Relaxed structures: W3Pb on amorphous SiO2

The learned potential PET-MAD made the oxide and the electrode by melting and quenching. DFT then relaxed the atoms toward forces of 0.1 eV/Å.

A periodic stack of oxide and electrode (O68Pb16Si34W46), relaxed in r2SCAN:
164
Lattice="10.5 0 0 0 10.5 0 0 0 27.2857" pbc="T T T"
O 6.591 7.409 0.06
O 5.032 5.246 0.295
Si 3.223 8.395 0.405
Si 4.899 3.699 0.747
O 9.064 3.882 0.785
O 6.41 3.135 0.867
Si 10.465 4.713 0.907
Si 5.582 6.592 1.01
O 1.298 3.819 1.145
O 6.959 9.872 1.088
O 4.32 7.569 1.258
O 2.593 9.507 1.373
Si 7.861 3.142 1.596
O 8.304 1.604 1.764
O 2.178 1.542 1.951
O 3.904 3.616 2.031
Si 7.742 0.172 2.25
Si 2.345 3.129 2.17
O 10.279 5.692 2.177
O 6.413 6.171 2.337
Si 2.332 0.055 2.555
O 8.991 9.766 2.68
O 7.578 3.866 3.025
O 1.014 10.1 3.342
O 6.725 0.426 3.475
Si 7.099 5.327 3.544
O 3.545 0.104 3.628
O 1.969 3.557 3.676
Si 10.028 6.23 3.676
O 10.36 7.79 3.673
Si 10.148 9.361 3.72
O 8.463 6.025 4.096
O 4.537 7.474 4.241
O 10.323 1.84 4.721
O 5.93 5.19 4.678
O 0.602 5.564 4.693
Si 1.827 4.544 4.942
Si 6.507 0.34 5.073
Si 4.651 6.084 5.141
Si 3.652 0.378 5.223
O 3.263 5.256 5.234
O 9.684 9.804 5.212
O 6.288 9.255 5.447
O 5.11 1.096 5.455
Si 4.917 8.382 5.581
Si 9.432 0.828 5.699
O 2.368 1.196 5.737
O 7.824 1.025 5.776
Si 0.979 2.009 5.92
O 3.735 9.426 5.965
O 1.384 3.554 6.163
O 5.003 7.001 6.494
O 10.43 1.236 6.973
Pb 0.267 5.67 8.748
Pb 0.521 9.017 8.659
Pb 7.337 5.683 8.784
Pb 7.091 10.273 8.877
Pb 5.287 2.883 9.222
Pb 2.323 2.523 9.458
Pb 3.665 8.011 9.515
Pb 9.076 2.647 9.597
W 8.845 7.918 10.323
W 8.937 0.07 11.276
W 3.817 0.253 11.286
W 3.779 5.366 11.275
W 8.97 5.355 11.283
W 6.347 1.359 11.445
W 6.29 6.708 11.401
W 0.929 6.78 11.397
W 1.129 4.212 11.485
W 1.184 9.318 11.453
W 0.816 1.324 11.576
W 6.527 4.132 11.565
W 6.474 9.264 11.552
W 3.735 2.765 12.275
W 3.689 8.008 12.387
W 8.944 2.752 12.508
W 8.948 8.001 12.717
W 4.97 0.094 13.671
W 6.321 2.722 13.723
W 1.078 2.753 13.709
W 2.416 5.416 13.695
W 4.949 5.396 13.695
W 10.253 5.373 13.742
W 1.077 8.003 13.722
W 2.449 0.121 13.8
W 10.24 0.101 13.76
W 7.664 5.406 13.827
W 6.304 7.952 13.769
W 7.658 0.121 13.875
W 3.709 2.758 14.92
W 3.68 8.001 14.914
W 8.934 2.741 15.124
W 8.946 7.979 15.477
W 1.092 4.039 15.907
W 6.357 4.071 15.932
W 0.952 1.443 16.011
W 1.171 6.652 16.033
W 1.138 9.285 16.031
W 6.197 9.335 15.984
W 6.165 1.551 16.065
W 8.89 5.428 16.138
W 6.149 6.721 16.062
W 3.526 0.184 16.206
W 8.704 0.162 16.233
W 3.74 5.362 16.163
W 10.282 7.774 17.763
Pb 3.063 2.611 17.882
Pb 3.75 8.201 17.876
Pb 8.387 2.914 17.995
Pb 7.513 8.047 18.283
Pb 0.185 0.149 18.445
Pb 5.472 5.107 18.642
Pb 6.043 0.392 18.658
Pb 2.09 5.662 18.654
O 10.359 7.628 20.122
O 0.69 2.245 20.837
O 0.093 4.991 20.999
Si 0.39 8.765 21.287
O 1.512 9.982 21.291
Si 10.125 6.488 21.373
Si 0.005 3.497 21.659
Si 1.304 1.05 21.815
O 9.494 9.422 21.782
O 8.957 3.159 21.86
O 8.622 6.417 21.971
O 0.608 7.452 22.302
O 2.614 1.8 22.434
O 6.383 3.031 22.448
O 3.445 7.12 22.604
O 6.253 7.48 22.647
O 8.016 0.798 22.661
Si 7.862 2.386 22.743
O 0.184 0.894 22.992
O 3.232 4.498 23.035
Si 9.354 10.468 23.001
O 0.806 3.6 23.078
Si 7.553 6.653 23.177
Si 2.348 3.159 23.338
Si 4.812 7.633 23.382
O 6.97 5.29 23.792
Si 3.209 5.95 23.773
Si 6.505 3.773 23.932
O 4.665 9.142 23.917
O 7.854 2.898 24.315
O 8.276 7.411 24.397
O 9.306 9.792 24.438
O 4.581 6.47 24.552
O 2.695 2.725 24.85
O 5.231 3.499 24.845
O 1.994 5.971 24.838
O 4.592 0.914 25.162
Si 9.258 8.391 25.22
Si 4.168 2.43 25.448
O 0.219 7.76 25.377
Si 4.855 9.842 25.36
O 6.369 9.594 25.856
Si 1.153 6.643 26.062
O 3.843 9.181 26.422
O 8.69 8.722 26.694
O 0.233 5.546 26.826
O 4.11 2.741 27.009
O 2.112 7.354 27.149
Si 7.141 8.905 27.097

A periodic stack of oxide and electrode (O68Pb16Si34W46), relaxed in r2SCAN:
164
Lattice="10.5 0 0 0 10.5 0 0 0 28.0639" pbc="T T T"
O 5.118 2.27 0.136
O 8.013 9.048 0.766
Si 9.418 8.242 0.859
O 3.058 1.011 1.143
Si 6.55 9.637 1.067
O 10.375 9.352 1.498
Si 5.707 2.096 1.63
O 6.464 0.664 1.699
O 9.684 6.894 1.752
O 6 8.523 2.079
O 0.834 1.037 2.249
O 6.359 3.53 2.16
O 1.834 6.737 2.338
O 4.07 5.139 2.418
Si 2.401 1.371 2.607
O 4.431 2.377 2.707
Si 10.352 10.384 2.718
Si 0.298 6.351 2.821
Si 4.978 3.93 3.016
O 0.251 4.743 3.033
Si 3.197 6.336 3.142
O 8.901 0.489 3.207
O 2.01 2.812 3.32
O 4.19 7.555 3.509
Si 5.706 8.118 3.585
O 2.993 0.284 3.684
Si 0.675 3.491 3.985
O 0.456 9.652 4.023
O 9.79 2.681 4.25
O 6.708 7.033 4.31
O 10.428 6.997 4.256
O 5.925 9.464 4.469
Si 8.818 1.416 4.568
O 5.164 4.225 4.571
O 2.655 5.83 4.553
O 7.272 1.825 4.969
Si 3.27 0.281 5.289
O 4.394 1.482 5.429
O 1.228 3.883 5.476
Si 0.353 10.058 5.583
O 9.565 0.557 5.757
Si 2.117 5.166 5.901
Si 7.065 6.874 5.914
Si 10.274 7.118 5.854
O 1.766 0.302 5.969
Si 5.94 1.709 5.97
O 4.002 9.518 6.066
Si 5.643 9.469 6.083
Si 5.112 4.462 6.179
O 8.683 6.748 6.176
O 0.064 8.649 6.345
O 6.197 5.628 6.496
O 0.981 6.196 6.528
O 3.554 4.789 6.658
O 6.41 8.177 6.675
O 6.23 0.318 6.777
O 5.755 3.094 6.808
Pb 2.519 1.507 9.276
Pb 0.72 4.087 9.539
Pb 0.767 7.279 9.54
Pb 10.147 10.49 9.667
Pb 8.272 8.055 9.98
Pb 8.39 2.529 10.067
Pb 6.952 5.324 10.219
Pb 5.923 9.938 10.477
Pb 5.153 2.542 10.715
Pb 3.903 5.729 10.821
Pb 2.895 8.973 11.035
W 2.446 3.116 11.811
W 1.179 0.783 12.004
W 1.137 5.874 12.082
W 10.358 8.78 12.24
W 10.335 3.504 12.291
W 9.1 1.074 12.538
W 9.035 6.306 12.486
W 7.737 9.153 12.725
W 7.709 3.874 12.782
W 6.304 6.677 13.027
W 6.439 1.359 13.082
W 5.044 4.201 13.33
W 5.027 9.458 13.337
W 3.717 1.751 13.616
W 3.679 7.061 13.613
W 2.378 9.832 13.885
W 2.351 4.581 14
W 1.017 7.385 14.211
W 1.025 2.128 14.319
W 10.205 10.155 14.53
W 10.152 4.921 14.57
W 8.865 2.465 14.849
W 8.846 7.715 14.757
W 7.479 5.267 15.013
W 7.539 0.019 15.074
W 6.192 8.096 15.293
W 6.191 2.834 15.362
W 4.819 5.631 15.618
W 4.851 0.339 15.651
W 3.538 3.16 15.941
W 3.48 8.394 15.916
W 2.184 0.655 16.239
W 2.097 6.011 16.272
W 0.818 8.729 16.493
W 0.879 3.535 16.633
W 10.015 0.968 16.826
W 9.94 6.322 16.783
W 8.626 3.893 17.085
W 8.652 9.087 17.059
W 7.258 6.713 17.276
W 7.403 1.382 17.353
W 6.035 4.325 17.588
W 6.054 9.52 17.555
W 4.743 7.08 17.787
W 4.702 1.814 17.871
W 2.094 1.94 18.375
Pb 3.155 4.599 18.707
Pb 3.266 9.706 18.681
Pb 9.933 2.584 19.316
Pb 8.493 5.576 19.639
Pb 6.764 2.79 19.942
O 9.358 9.565 20.655
O 1.666 8.596 21.238
O 7.251 8.088 21.448
Si 0.275 9.387 21.533
O 0.778 0.415 21.727
O 4.485 8.508 21.74
O 2.979 6.444 21.916
Si 8.453 9.072 21.96
Si 2.93 8.051 22.105
O 5.557 6.115 22.154
Si 5.862 7.724 22.228
O 1.395 2.792 22.612
O 9.889 8.626 22.718
Si 4.124 5.698 22.81
O 3.642 4.164 22.869
Si 0.887 1.321 23.038
O 7.722 10.013 23.094
Si 2.198 3.841 23.552
O 2.681 8.371 23.685
O 6.138 8.112 23.781
O 1.315 5.179 23.876
O 10.035 1.276 23.994
O 1.781 0.576 24.214
O 4.142 6.321 24.32
Si 7.044 9.302 24.412
O 2.467 3.14 24.975
Si 3.295 7.556 24.968
O 10.19 6.882 25.142
Si 0.462 0.619 25.215
Si 0.94 5.856 25.326
O 6.047 10.239 25.284
O 8.19 8.65 25.355
O 0.059 9.652 25.732
O 2.142 6.827 25.841
Si 9.683 8.268 25.854
O 4.106 8.556 25.933
Si 1.571 3.125 26.324
O 0.777 4.564 26.349
O 0.628 1.778 26.352
Si 4.9 9.889 26.4
O 3.839 0.6 26.663
O 9.749 7.853 27.408
O 2.648 2.925 27.505
O 5.661 9.606 27.794
Si 3.633 1.688 27.86
